Relaxed crystal structures

NdBi2O4Br (P4/mmm), relaxed in r2SCAN:
{"group": "P4/mmm", "cell": {"a": 3.946, "c": 9.341}, "sites": [["Nd", "1a", 0, 0, 0], ["Bi", "2h", 0.5, 0.5, 0.2721], ["O", "4i", 0, 0.5, 0.1569], ["Br", "1b", 0, 0, 0.5]]}

Cs2BeHfO4 (I-4), relaxed in r2SCAN:
{"group": "I-4", "cell": {"a": 5.871, "c": 8.304}, "sites": [["Be", "2a", 0, 0, 0], ["Hf", "2c", 0, 0.5, 0.25], ["Cs", "2b", 0, 0, 0.5], ["Cs", "2d", 0, 0.5, 0.75], ["O", "8g", 0.0204, 0.2302, 0.1152]]}

Cs2LiAsO4 (I-4), relaxed in r2SCAN:
{"group": "I-4", "cell": {"a": 5.935, "c": 8.141}, "sites": [["As", "2a", 0, 0, 0], ["Li", "2c", 0, 0.5, 0.25], ["Cs", "2b", 0, 0, 0.5], ["Cs", "2d", 0, 0.5, 0.75], ["O", "8g", 0.0601, 0.227, 0.1192]]}
